Relaxed structures from a DFT study of As substituting for Si at the coincidence interface of C54 TiSi2(001) with two sheets of graphene

They can include metastable forms and reference structures, such as a clean host or a free molecule. Learned potentials proposed many of the starting structures, and made any amorphous part.

A periodic cell (AsSi63Ti32), relaxed in r2SCAN+rVV10:
96
Lattice="9.5415 0 0 4.7707 8.214 8.507 4.7707 -8.214 8.507" pbc="T T T"
Ti 2.334 0.007 0.175
Ti 7.104 0.006 0.175
Ti 5.91 -2.052 2.298
Ti 10.685 -2.052 2.297
Si 3.533 -0.716 2.296
Si 8.297 -0.715 2.3
Si 5.911 0.727 2.298
Si 10.684 0.725 2.302
Ti 3.528 2.055 2.296
Ti 8.299 2.053 2.301
Ti 7.102 -4.094 4.422
Ti 11.873 -4.097 4.441
Si 4.715 -2.766 4.429
Si 9.432 -2.75 4.366
Si 7.092 -1.316 4.43
Si 11.882 -1.296 4.416
Ti 4.719 0.013 4.427
Ti 9.488 0.009 4.427
Si 7.101 1.342 4.424
Si 11.877 1.344 4.427
Si 4.718 2.782 4.424
Si 9.487 2.78 4.429
Ti 7.102 4.117 4.429
Ti 11.876 4.117 4.426
Si 13.13 -4.871 6.548
Ti 8.307 -2.054 6.547
Ti 5.911 -6.17 6.551
Ti 10.682 -6.139 6.551
Si 8.236 -4.871 6.557
Si 5.911 -3.376 6.553
As 10.682 -3.366 6.553
Ti 13.057 -2.054 6.555
Si 5.912 -0.708 6.552
Si 10.683 -0.652 6.552
Si 8.291 0.735 6.551
Si 13.073 0.735 6.555
Ti 5.911 2.059 6.551
Ti 10.682 2.071 6.551
Si 8.296 3.395 6.553
Si 13.07 3.395 6.551
Si 5.911 4.835 6.553
Si 10.682 4.833 6.553
Ti 8.297 6.163 6.551
Ti 13.067 6.163 6.552
Si 9.492 -6.876 8.676
Si 14.26 -6.881 8.683
Si 7.088 -5.439 8.691
Si 11.888 -5.442 8.688
Ti 9.492 -4.097 8.666
Ti 14.263 -4.094 8.686
Si 7.109 -2.766 8.675
Si 11.933 -2.75 8.738
Si 9.481 -1.295 8.69
Si 14.271 -1.316 8.676
Ti 7.105 0.013 8.68
Ti 11.877 0.009 8.68
Si 9.489 1.344 8.677
Si 14.263 1.342 8.68
Si 7.104 2.782 8.682
Si 11.876 2.78 8.677
Ti 9.489 4.117 8.681
Ti 14.263 4.116 8.678
Si 7.105 5.446 8.678
Si 11.871 5.451 8.674
Si 9.489 6.887 8.679
Si 14.26 6.883 8.681
Si 10.683 -4.824 10.802
Si 15.453 -4.821 10.811
Si 8.298 -3.381 10.804
Si 13.085 -3.395 10.83
Ti 10.679 -2.051 10.806
Ti 15.455 -2.052 10.804
Si 8.292 -0.716 10.808
Si 13.069 -0.715 10.804
Si 10.68 0.725 10.804
Si 15.453 0.727 10.808
Ti 8.295 2.056 10.807
Ti 13.065 2.054 10.802
Si 10.684 3.392 10.801
Si 15.454 3.39 10.809
Si 8.296 4.832 10.81
Si 13.05 4.819 10.783
Si 9.489 -2.768 12.932
Si 14.265 -2.762 12.937
Si 11.874 -1.331 12.932
Si 16.644 -1.326 12.933
Ti 9.49 0.007 12.932
Ti 14.261 0.006 12.933
Si 11.875 1.333 12.928
Si 16.644 1.338 12.935
Si 9.504 2.775 12.921
Si 14.246 2.772 12.925
Si 10.683 -0.719 15.059
Si 15.454 -0.711 15.059
Si 13.068 0.716 15.059
Si 17.838 0.716 15.062

A periodic cell (AsC48Si41Ti21), relaxed in r2SCAN+rVV10 with the first 33 atoms held:
111
Lattice="7.103 4.1253 0 -7.1453 4.1253 0 0.7723 -0.3913 22.6461" pbc="T T T"
C 6.3 3.184 16.144
C 0.373 1.12 16.191
C 2.747 1.121 16.25
C -0.817 1.809 16.179
C 1.558 1.809 16.234
C 3.932 1.809 16.219
C -0.826 3.184 16.191
C 1.55 3.184 16.238
C 3.924 3.184 16.204
C -2.015 3.872 16.206
C 0.36 3.873 16.208
C 2.735 3.872 16.236
C 5.109 3.873 16.162
C 7.485 3.872 16.178
C -2.023 5.246 16.186
C 0.351 5.247 16.192
C 5.1 5.247 16.18
C -0.837 5.934 16.155
C 1.536 5.935 16.239
C 3.912 5.934 16.238
C 1.527 7.309 16.238
C -3.199 3.184 16.254
C -4.39 3.873 16.267
C 2.726 5.246 16.253
Ti 2.7 6.632 19.547
Si 2.602 1.173 19.602
Ti 0.351 2.51 19.553
Ti 5.094 2.506 19.554
Si -1.908 3.836 19.601
Si 2.838 3.839 19.601
Si 7.571 3.85 19.591
Si 0.211 5.307 19.597
Si 4.976 5.291 19.595
Ti 0.774 0.832 1.181
Si -1.57 2.211 1.187
Si 3.179 2.213 1.183
Si -4.029 3.574 1.179
Si 0.72 3.579 1.184
Si 5.475 3.572 1.191
Ti -1.623 4.956 1.186
Ti 3.127 4.958 1.187
Si 0.781 6.344 1.185
Si -0.443 1.499 3.306
Ti -2.799 2.891 3.295
Ti 1.952 2.903 3.297
Si -5.145 4.289 3.298
Si -0.399 4.288 3.309
Si 4.351 4.285 3.306
Si -2.846 5.623 3.309
Si 1.899 5.629 3.306
Ti -0.445 7.015 3.318
Si 1.919 1.508 5.401
Ti -0.425 2.883 5.422
Ti 4.327 2.895 5.424
Si -2.749 4.276 5.417
Si 4.281 5.608 5.433
Ti 1.925 7.026 5.424
Si 1.966 4.31 5.451
Si 6.695 4.284 5.451
Si -0.437 5.615 5.464
Si 0.792 2.255 7.548
Si -3.894 2.371 7.51
Si 3.058 3.47 7.515
Si -6.291 3.713 7.527
Ti -3.977 4.978 7.55
Si -1.647 6.26 7.503
Si -1.605 3.491 7.573
Ti 5.471 4.907 7.622
Ti 0.771 4.984 7.666
Si 3.091 5.012 9.362
Si -0.321 6.949 9.369
Si 0.513 3.451 9.63
Si -4.13 3.592 9.738
Ti -1.686 4.859 9.672
Ti 0.815 0.944 9.759
Si -1.631 2.222 9.776
As 3.233 1.978 9.893
Ti 5.025 3.953 10.743
C 6.309 4.53 12.726
C -0.825 7.276 12.749
C 0.401 1.096 12.801
C -0.818 4.526 12.824
C -2.011 5.209 12.824
C 5.113 5.222 12.828
C -2.017 6.59 12.766
C -1.997 2.474 12.915
C 0.383 2.467 12.879
C -0.811 3.154 12.876
C 3.935 3.156 12.883
C -5.565 4.53 12.946
C 3.927 4.532 12.921
C 0.371 5.218 12.876
C 0.368 6.588 12.856
C 2.75 2.464 12.998
C -3.182 3.156 13.034
C 1.565 3.154 12.98
C -3.19 4.529 12.993
C 1.555 4.531 12.987
C -4.382 5.22 13.027
C 2.736 5.222 13.03
C 1.543 7.276 12.984
C 2.731 6.592 13.067
Si 1.553 1.84 21.709
Si -0.859 3.169 21.71
Si 3.888 3.172 21.711
Ti -3.226 4.567 21.661
Ti 1.523 4.569 21.66
Ti 6.273 4.565 21.673
Si -0.842 5.963 21.711
Si 3.908 5.959 21.703
Si 1.49 7.299 21.702

A periodic cell (AsC48Si41Ti21), relaxed in r2SCAN+rVV10 with the first 33 atoms held:
111
Lattice="7.103 4.1253 0 -7.1453 4.1253 0 0.7723 -0.3913 22.6461" pbc="T T T"
C 6.3 3.184 16.144
C 0.373 1.12 16.191
C 2.747 1.121 16.25
C -0.817 1.809 16.179
C 1.558 1.809 16.234
C 3.932 1.809 16.219
C -0.826 3.184 16.191
C 1.55 3.184 16.238
C 3.924 3.184 16.204
C -2.015 3.872 16.206
C 0.36 3.873 16.208
C 2.735 3.872 16.236
C 5.109 3.873 16.162
C 7.485 3.872 16.178
C -2.023 5.246 16.186
C 0.351 5.247 16.192
C 5.1 5.247 16.18
C -0.837 5.934 16.155
C 1.536 5.935 16.239
C 3.912 5.934 16.238
C 1.527 7.309 16.238
C -3.199 3.184 16.254
C -4.39 3.873 16.267
C 2.726 5.246 16.253
Ti 2.7 6.632 19.547
Si 2.602 1.173 19.602
Ti 0.351 2.51 19.553
Ti 5.094 2.506 19.554
Si -1.908 3.836 19.601
Si 2.838 3.839 19.601
Si 7.571 3.85 19.591
Si 0.211 5.307 19.597
Si 4.976 5.291 19.595
Ti 0.774 0.834 1.181
Si -1.568 2.213 1.183
Si 3.177 2.217 1.181
Si -4.028 3.578 1.177
Si 0.719 3.58 1.185
Si 5.474 3.576 1.19
Ti -1.622 4.959 1.183
Ti 3.127 4.962 1.187
Si 0.78 6.345 1.187
Si -0.446 1.5 3.305
Ti -2.797 2.889 3.29
Ti 1.951 2.908 3.298
Si -5.146 4.285 3.299
Si -0.4 4.297 3.31
Si 4.353 4.296 3.307
Si -2.847 5.628 3.296
Si 1.899 5.634 3.309
Ti -0.447 7.021 3.32
Si 1.922 1.51 5.388
Ti -0.429 2.889 5.415
Ti 4.33 2.898 5.41
Si -2.752 4.281 5.392
Si 4.272 5.614 5.449
Ti 1.933 7.023 5.44
Si 1.966 4.316 5.451
Si 6.691 4.291 5.458
Si -0.453 5.631 5.474
Si 0.802 2.258 7.517
Si 3.088 3.437 7.511
Si -1.635 3.551 7.517
Si -6.292 3.704 7.529
Ti -3.975 4.98 7.51
Si -1.692 6.293 7.535
Si -3.897 2.371 7.566
Ti 5.484 4.942 7.649
Ti 0.753 4.99 7.659
Si 3.052 4.941 9.363
Si -0.31 6.933 9.393
Si 0.767 3.455 9.611
Ti 0.797 0.952 9.701
Si 3.215 2.149 9.737
Ti -1.702 4.841 9.681
Si -4.169 3.832 9.774
As -1.465 2.209 9.884
Ti 5.015 3.93 10.753
C -2.057 6.53 12.715
C 3.893 3.096 12.829
C -0.857 4.465 12.806
C 6.269 4.47 12.804
C -2.052 5.146 12.765
C -0.864 7.217 12.758
C 0.357 1.036 12.895
C 0.342 2.407 12.948
C -0.851 3.095 12.924
C 3.886 4.472 12.919
C 0.332 5.158 12.86
C 5.074 5.161 12.895
C 0.329 6.529 12.858
C -2.036 2.414 12.975
C 2.71 2.404 12.953
C -3.222 3.098 13.042
C 1.526 3.095 12.982
C -5.606 4.47 12.987
C -3.23 4.469 12.951
C 1.515 4.472 12.973
C -4.421 5.16 13
C 2.695 5.163 13.022
C 1.502 7.217 13.001
C 2.691 6.533 13.071
Si 1.555 1.842 21.71
Si -0.858 3.171 21.709
Si 3.889 3.174 21.71
Ti -3.226 4.569 21.66
Ti 1.523 4.571 21.662
Ti 6.274 4.567 21.67
Si -0.842 5.966 21.71
Si 3.909 5.96 21.702
Si 1.491 7.301 21.702

A periodic cell (AsC48Si41Ti21), relaxed in r2SCAN+rVV10 with the first 33 atoms held:
111
Lattice="7.103 4.1253 0 -7.1453 4.1253 0 0.7723 -0.3913 22.6461" pbc="T T T"
C 6.3 3.184 16.144
C 0.373 1.12 16.191
C 2.747 1.121 16.25
C -0.817 1.809 16.179
C 1.558 1.809 16.234
C 3.932 1.809 16.219
C -0.826 3.184 16.191
C 1.55 3.184 16.238
C 3.924 3.184 16.204
C -2.015 3.872 16.206
C 0.36 3.873 16.208
C 2.735 3.872 16.236
C 5.109 3.873 16.162
C 7.485 3.872 16.178
C -2.023 5.246 16.186
C 0.351 5.247 16.192
C 5.1 5.247 16.18
C -0.837 5.934 16.155
C 1.536 5.935 16.239
C 3.912 5.934 16.238
C 1.527 7.309 16.238
C -3.199 3.184 16.254
C -4.39 3.873 16.267
C 2.726 5.246 16.253
Ti 2.7 6.632 19.547
Si 2.602 1.173 19.602
Ti 0.351 2.51 19.553
Ti 5.094 2.506 19.554
Si -1.908 3.836 19.601
Si 2.838 3.839 19.601
Si 7.571 3.85 19.591
Si 0.211 5.307 19.597
Si 4.976 5.291 19.595
Ti 0.771 0.831 1.183
Si -1.571 2.21 1.186
Si 3.176 2.211 1.18
Si -4.031 3.573 1.177
Si 0.716 3.578 1.184
Si 5.473 3.572 1.191
Ti -1.624 4.955 1.184
Ti 3.125 4.957 1.185
Si 0.778 6.342 1.185
Si -0.446 1.5 3.308
Ti -2.805 2.886 3.292
Ti 1.947 2.903 3.293
Si -5.149 4.285 3.299
Si -0.404 4.287 3.314
Si 4.348 4.287 3.305
Si -2.85 5.621 3.301
Si 1.895 5.624 3.306
Ti -0.448 7.011 3.318
Si 1.909 1.511 5.391
Ti -0.434 2.886 5.43
Ti 4.327 2.894 5.414
Si -2.758 4.276 5.401
Si 1.961 4.308 5.45
Si 6.692 4.281 5.445
Si 4.267 5.612 5.438
Ti 1.925 7.018 5.425
Si -0.447 5.617 5.477
Si 0.769 2.24 7.543
Si -3.925 2.364 7.543
Si 3.062 3.42 7.509
Si -6.306 3.684 7.518
Ti -4.006 4.963 7.516
Si -1.699 6.252 7.526
Si -1.671 3.482 7.557
Ti 5.473 4.894 7.598
Ti 0.755 4.952 7.68
Si 3.141 4.955 9.336
Si -0.321 6.94 9.368
Ti 0.8 0.949 9.725
Si 3.288 2.078 9.744
Si -1.662 2.191 9.73
Ti -1.672 4.842 9.684
As 0.566 3.478 9.788
Si -4.109 3.769 9.774
Ti 5.027 3.922 10.755
C 0.37 1.068 12.845
C 6.28 4.501 12.759
C -2.038 5.178 12.823
C 5.084 5.192 12.848
C -2.045 6.559 12.755
C -0.853 7.247 12.766
C -2.026 2.444 12.934
C 0.353 2.437 12.943
C -0.839 3.125 12.927
C 3.905 3.126 12.854
C -5.594 4.501 12.947
C -0.846 4.497 12.868
C 3.898 4.502 12.912
C 0.342 5.189 12.925
C 0.338 6.559 12.883
C 2.721 2.435 12.976
C -3.212 3.127 13.02
C 1.537 3.124 13.013
C -3.219 4.499 12.966
C 1.527 4.502 13.02
C -4.41 5.191 12.996
C 2.707 5.192 13.029
C 1.515 7.248 12.984
C 2.703 6.563 13.054
Si 1.553 1.839 21.71
Si -0.861 3.167 21.71
Si 3.888 3.171 21.71
Ti -3.227 4.565 21.659
Ti 1.521 4.568 21.661
Ti 6.272 4.565 21.672
Si -0.843 5.962 21.71
Si 3.908 5.958 21.703
Si 1.489 7.298 21.703

A periodic cell (AsC48Si41Ti21), relaxed in r2SCAN+rVV10 with the first 33 atoms held:
111
Lattice="7.103 4.1253 0 -7.1453 4.1253 0 0.7723 -0.3913 22.6461" pbc="T T T"
C 6.3 3.184 16.144
C 0.373 1.12 16.191
C 2.747 1.121 16.25
C -0.817 1.809 16.179
C 1.558 1.809 16.234
C 3.932 1.809 16.219
C -0.826 3.184 16.191
C 1.55 3.184 16.238
C 3.924 3.184 16.204
C -2.015 3.872 16.206
C 0.36 3.873 16.208
C 2.735 3.872 16.236
C 5.109 3.873 16.162
C 7.485 3.872 16.178
C -2.023 5.246 16.186
C 0.351 5.247 16.192
C 5.1 5.247 16.18
C -0.837 5.934 16.155
C 1.536 5.935 16.239
C 3.912 5.934 16.238
C 1.527 7.309 16.238
C -3.199 3.184 16.254
C -4.39 3.873 16.267
C 2.726 5.246 16.253
Ti 2.7 6.632 19.547
Si 2.602 1.173 19.602
Ti 0.351 2.51 19.553
Ti 5.094 2.506 19.554
Si -1.908 3.836 19.601
Si 2.838 3.839 19.601
Si 7.571 3.85 19.591
Si 0.211 5.307 19.597
Si 4.976 5.291 19.595
Ti 0.775 0.829 1.181
Si -1.571 2.209 1.184
Si 3.18 2.211 1.183
Si -4.028 3.572 1.18
Si 0.721 3.576 1.184
Si 5.475 3.57 1.191
Ti -1.623 4.954 1.184
Ti 3.127 4.956 1.187
Si 0.782 6.341 1.186
Si -0.443 1.501 3.301
Ti -2.798 2.884 3.295
Ti 1.951 2.9 3.299
Si -5.146 4.282 3.303
Si -0.402 4.284 3.307
Si 4.352 4.286 3.306
Si -2.848 5.614 3.305
Si 1.899 5.624 3.309
Ti -0.446 7.01 3.319
Si 1.918 1.506 5.398
Ti -0.433 2.882 5.42
Ti 4.333 2.892 5.414
Si -2.744 4.272 5.411
Si 6.676 4.29 5.432
Ti 1.932 7.017 5.435
Si 1.971 4.306 5.453
Si -0.43 5.61 5.462
Si 4.266 5.608 5.45
Si 0.776 2.266 7.542
Si 3.086 3.424 7.515
Si -6.305 3.759 7.475
Ti -3.986 4.969 7.525
Si -1.684 6.211 7.485
Si -3.911 2.367 7.561
Si -1.622 3.474 7.584
Ti 5.481 4.908 7.618
Ti 0.77 4.968 7.671
Si 3.085 4.948 9.354
As -0.267 6.927 9.48
Si 0.653 3.421 9.646
Ti 0.826 0.932 9.709
Ti -1.673 4.867 9.668
Si 3.216 2.148 9.756
Si -1.55 2.228 9.781
Si -4.071 3.805 9.787
Ti 4.991 3.977 10.76
C 5.052 2.489 12.748
C 3.857 3.181 12.847
C 6.244 3.177 12.771
C -0.894 4.551 12.819
C 6.233 4.555 12.777
C -2.088 5.233 12.803
C 0.322 1.121 12.858
C -2.073 2.5 12.931
C 0.306 2.492 12.919
C -0.887 3.18 12.896
C 3.85 4.557 12.906
C 0.295 5.244 12.874
C 5.037 5.248 12.851
C 0.292 6.614 12.871
C 1.504 0.43 12.967
C 2.688 1.12 13.007
C 2.673 2.489 12.964
C -3.258 3.182 13.027
C 1.489 3.179 12.976
C -3.266 4.554 12.972
C 1.479 4.557 12.973
C 2.659 5.248 13.011
C 1.466 7.302 12.995
C 2.655 6.617 13.059
Si 1.553 1.838 21.71
Si -0.859 3.167 21.709
Si 3.887 3.17 21.711
Ti -3.227 4.565 21.662
Ti 1.522 4.567 21.661
Ti 6.272 4.563 21.672
Si -0.842 5.962 21.71
Si 3.908 5.957 21.703
Si 1.489 7.297 21.702

A periodic cell (AsC48Si41Ti21), relaxed in r2SCAN+rVV10 with the first 33 atoms held:
111
Lattice="7.103 4.1253 0 -7.1453 4.1253 0 0.7723 -0.3913 22.6461" pbc="T T T"
C 6.3 3.184 16.144
C 0.373 1.12 16.191
C 2.747 1.121 16.25
C -0.817 1.809 16.179
C 1.558 1.809 16.234
C 3.932 1.809 16.219
C -0.826 3.184 16.191
C 1.55 3.184 16.238
C 3.924 3.184 16.204
C -2.015 3.872 16.206
C 0.36 3.873 16.208
C 2.735 3.872 16.236
C 5.109 3.873 16.162
C 7.485 3.872 16.178
C -2.023 5.246 16.186
C 0.351 5.247 16.192
C 5.1 5.247 16.18
C -0.837 5.934 16.155
C 1.536 5.935 16.239
C 3.912 5.934 16.238
C 1.527 7.309 16.238
C -3.199 3.184 16.254
C -4.39 3.873 16.267
C 2.726 5.246 16.253
Ti 2.7 6.632 19.547
Si 2.602 1.173 19.602
Ti 0.351 2.51 19.553
Ti 5.094 2.506 19.554
Si -1.908 3.836 19.601
Si 2.838 3.839 19.601
Si 7.571 3.85 19.591
Si 0.211 5.307 19.597
Si 4.976 5.291 19.595
Ti 0.771 0.832 1.184
Si -1.571 2.211 1.186
Si 3.176 2.213 1.184
Si -4.031 3.575 1.179
Si 0.717 3.578 1.186
Si 5.473 3.572 1.191
Ti -1.625 4.956 1.186
Ti 3.124 4.958 1.188
Si 0.778 6.343 1.187
Si -0.448 1.5 3.309
Ti -2.802 2.887 3.295
Ti 1.948 2.905 3.3
Si -5.148 4.286 3.301
Si -0.402 4.29 3.314
Si 4.351 4.285 3.304
Si -2.852 5.62 3.306
Si 1.894 5.63 3.307
Ti -0.449 7.014 3.322
Si 1.91 1.511 5.396
Ti -0.435 2.887 5.427
Ti 4.327 2.896 5.421
Si -2.747 4.275 5.408
Si 4.269 5.602 5.44
Ti 1.925 7.022 5.433
Si 1.959 4.318 5.454
Si 6.69 4.284 5.454
Si -0.451 5.62 5.477
Si 0.766 2.242 7.549
Si -3.842 2.441 7.504
Si 3.031 3.378 7.497
Si -6.295 3.705 7.524
Ti -3.986 4.976 7.524
Si -1.694 6.261 7.53
Si -1.603 3.503 7.596
Ti 5.474 4.921 7.624
Ti 0.747 4.965 7.67
As 3.072 4.99 9.307
Si -0.313 6.936 9.367
Ti 0.789 0.925 9.741
Si 0.59 3.411 9.655
Ti -1.68 4.88 9.717
Si 3.21 2.095 9.78
Si -1.518 2.251 9.797
Si -4.099 3.83 9.806
Ti 5.035 3.945 10.739
C 6.308 4.5 12.742
C -2.019 6.56 12.705
C -0.826 7.247 12.736
C 0.397 1.066 12.846
C 3.931 3.126 12.828
C -0.82 4.495 12.795
C -2.015 5.177 12.765
C 5.111 5.192 12.834
C -1.999 2.444 12.924
C 0.38 2.437 12.912
C -0.813 3.125 12.886
C 3.925 4.502 12.901
C 0.369 5.189 12.86
C 0.365 6.559 12.855
C 2.748 2.434 12.965
C -3.184 3.127 13.03
C 1.563 3.125 12.98
C -5.568 4.5 12.974
C -3.192 4.499 12.961
C 1.553 4.502 12.974
C -4.383 5.19 13.013
C 2.734 5.192 13.015
C 1.539 7.247 12.999
C 2.729 6.562 13.066
Si 1.553 1.84 21.711
Si -0.86 3.169 21.71
Si 3.887 3.172 21.711
Ti -3.227 4.566 21.662
Ti 1.522 4.569 21.662
Ti 6.272 4.565 21.673
Si -0.842 5.963 21.711
Si 3.908 5.959 21.704
Si 1.489 7.299 21.703

A periodic cell (AsC48Si41Ti21), relaxed in r2SCAN+rVV10 with the first 33 atoms held:
111
Lattice="7.103 4.1253 0 -7.1453 4.1253 0 0.7723 -0.3913 22.6461" pbc="T T T"
C 6.3 3.184 16.144
C 0.373 1.12 16.191
C 2.747 1.121 16.25
C -0.817 1.809 16.179
C 1.558 1.809 16.234
C 3.932 1.809 16.219
C -0.826 3.184 16.191
C 1.55 3.184 16.238
C 3.924 3.184 16.204
C -2.015 3.872 16.206
C 0.36 3.873 16.208
C 2.735 3.872 16.236
C 5.109 3.873 16.162
C 7.485 3.872 16.178
C -2.023 5.246 16.186
C 0.351 5.247 16.192
C 5.1 5.247 16.18
C -0.837 5.934 16.155
C 1.536 5.935 16.239
C 3.912 5.934 16.238
C 1.527 7.309 16.238
C -3.199 3.184 16.254
C -4.39 3.873 16.267
C 2.726 5.246 16.253
Ti 2.7 6.632 19.547
Si 2.602 1.173 19.602
Ti 0.351 2.51 19.553
Ti 5.094 2.506 19.554
Si -1.908 3.836 19.601
Si 2.838 3.839 19.601
Si 7.571 3.85 19.591
Si 0.211 5.307 19.597
Si 4.976 5.291 19.595
Ti 0.772 0.829 1.183
Si -1.575 2.209 1.183
Si 3.175 2.211 1.179
Si -4.032 3.573 1.177
Si 0.716 3.576 1.185
Si 5.477 3.569 1.186
Ti -1.626 4.954 1.183
Ti 3.122 4.957 1.183
Si 0.779 6.341 1.185
Si -0.446 1.504 3.301
Ti -2.803 2.89 3.291
Ti 1.948 2.898 3.296
Si -5.147 4.281 3.304
Si -0.403 4.289 3.311
Si 4.345 4.27 3.286
Si -2.855 5.617 3.3
Si 1.892 5.627 3.308
Ti -0.449 7.009 3.318
Si 1.916 1.505 5.399
Ti -0.443 2.884 5.424
Ti 4.332 2.895 5.41
Si -2.733 4.293 5.404
Si 1.96 4.296 5.437
Si 6.68 4.289 5.432
Si 4.295 5.588 5.393
Si -0.451 5.621 5.482
Ti 1.928 7.018 5.454
Si 0.773 2.269 7.544
Si 3.071 3.397 7.497
Si -6.373 3.766 7.506
Ti -3.991 4.962 7.534
Si -1.69 6.281 7.541
As -3.92 2.348 7.593
Si -1.568 3.539 7.594
Ti 5.466 4.932 7.609
Ti 0.786 4.999 7.672
Si 3.044 4.814 9.393
Si -0.301 6.95 9.38
Si 0.633 3.458 9.641
Ti 0.805 0.953 9.73
Ti -1.69 4.887 9.708
Si -1.543 2.245 9.779
Si 3.225 2.173 9.759
Si -4.097 3.904 9.883
Ti 5.045 3.974 10.759
C -2.022 6.59 12.729
C 3.929 3.156 12.844
C -0.823 4.526 12.797
C 6.305 4.53 12.775
C -2.018 5.207 12.784
C -0.829 7.278 12.759
C 0.394 1.096 12.868
C -2.002 2.475 12.939
C 0.377 2.468 12.914
C -0.816 3.155 12.888
C 3.922 4.532 12.914
C 0.367 5.219 12.859
C 5.109 5.223 12.858
C 0.364 6.59 12.869
C 2.745 2.464 12.97
C 1.561 3.155 12.973
C -5.571 4.531 12.999
C -3.194 4.53 12.983
C 1.55 4.533 12.969
C -4.386 5.221 13.031
C 2.731 5.223 13.025
C 1.537 7.277 13.021
C -3.186 3.158 13.05
C 2.726 6.592 13.087
Si 1.553 1.838 21.71
Si -0.86 3.167 21.709
Si 3.886 3.17 21.709
Ti -3.228 4.565 21.66
Ti 1.522 4.567 21.661
Ti 6.272 4.563 21.672
Si -0.844 5.96 21.709
Si 3.907 5.957 21.701
Si 1.489 7.298 21.702

A periodic cell (AsC48Si41Ti21), relaxed in r2SCAN+rVV10 with the first 33 atoms held:
111
Lattice="7.103 4.1253 0 -7.1453 4.1253 0 0.7723 -0.3913 22.6461" pbc="T T T"
C 6.3 3.184 16.144
C 0.373 1.12 16.191
C 2.747 1.121 16.25
C -0.817 1.809 16.179
C 1.558 1.809 16.234
C 3.932 1.809 16.219
C -0.826 3.184 16.191
C 1.55 3.184 16.238
C 3.924 3.184 16.204
C -2.015 3.872 16.206
C 0.36 3.873 16.208
C 2.735 3.872 16.236
C 5.109 3.873 16.162
C 7.485 3.872 16.178
C -2.023 5.246 16.186
C 0.351 5.247 16.192
C 5.1 5.247 16.18
C -0.837 5.934 16.155
C 1.536 5.935 16.239
C 3.912 5.934 16.238
C 1.527 7.309 16.238
C -3.199 3.184 16.254
C -4.39 3.873 16.267
C 2.726 5.246 16.253
Ti 2.7 6.632 19.547
Si 2.602 1.173 19.602
Ti 0.351 2.51 19.553
Ti 5.094 2.506 19.554
Si -1.908 3.836 19.601
Si 2.838 3.839 19.601
Si 7.571 3.85 19.591
Si 0.211 5.307 19.597
Si 4.976 5.291 19.595
Ti 0.772 0.834 1.18
Si -1.567 2.212 1.189
Si 3.178 2.213 1.183
Si -4.02 3.572 1.174
Si 0.718 3.579 1.186
Si 5.474 3.573 1.194
Ti -1.621 4.956 1.187
Ti 3.128 4.959 1.188
Si 0.78 6.344 1.185
Si -0.443 1.504 3.314
Ti -2.797 2.889 3.297
Ti 1.953 2.91 3.297
Si -5.15 4.267 3.276
Si -0.396 4.291 3.318
Si 4.355 4.294 3.31
Si -2.844 5.626 3.303
Si 1.896 5.628 3.305
Ti -0.444 7.015 3.323
Si 1.964 1.474 5.334
Ti 4.334 2.896 5.418
Si -2.744 4.286 5.405
Si 1.996 4.334 5.448
Ti 1.939 7.024 5.424
Ti -0.43 2.891 5.45
Si 6.701 4.275 5.451
Si -0.448 5.623 5.483
Si 4.278 5.617 5.455
Si 3.148 3.472 7.527
Ti -4.001 4.992 7.52
Si 0.807 7.737 7.532
As 0.783 2.281 7.565
Si -3.92 2.37 7.563
Si -1.706 3.538 7.597
Ti 5.506 4.942 7.62
Si -1.681 6.284 7.551
Ti 0.764 4.984 7.674
Si 3.074 4.957 9.377
Si -0.284 6.921 9.414
Ti 0.782 0.955 9.706
Si 0.601 3.491 9.714
Ti -1.711 4.888 9.729
Si 3.209 2.162 9.75
Si -1.599 2.25 9.791
Si -4.133 3.799 9.767
Ti 5.033 3.95 10.751
C -2.037 6.576 12.712
C 3.913 3.142 12.833
C -0.837 4.511 12.8
C 6.289 4.516 12.767
C -2.032 5.192 12.756
C 5.093 5.207 12.849
C -0.845 7.263 12.754
C 0.378 1.082 12.858
C -2.017 2.46 12.926
C 0.361 2.453 12.923
C -0.832 3.141 12.893
C -3.211 4.514 12.938
C 3.906 4.517 12.911
C 0.351 5.205 12.876
C 0.347 6.575 12.869
C 2.73 2.45 12.957
C -3.203 3.143 13.018
C 1.545 3.14 12.985
C -5.586 4.516 12.968
C 1.535 4.518 12.989
C -4.401 5.206 12.993
C 2.716 5.208 13.027
C 1.522 7.263 12.999
C 2.711 6.578 13.066
Si 1.555 1.841 21.709
Si -0.859 3.169 21.711
Si 3.888 3.173 21.711
Ti -3.226 4.567 21.662
Ti 1.523 4.57 21.662
Ti 6.273 4.566 21.674
Si -0.841 5.964 21.712
Si 3.908 5.957 21.702
Si 1.49 7.3 21.702
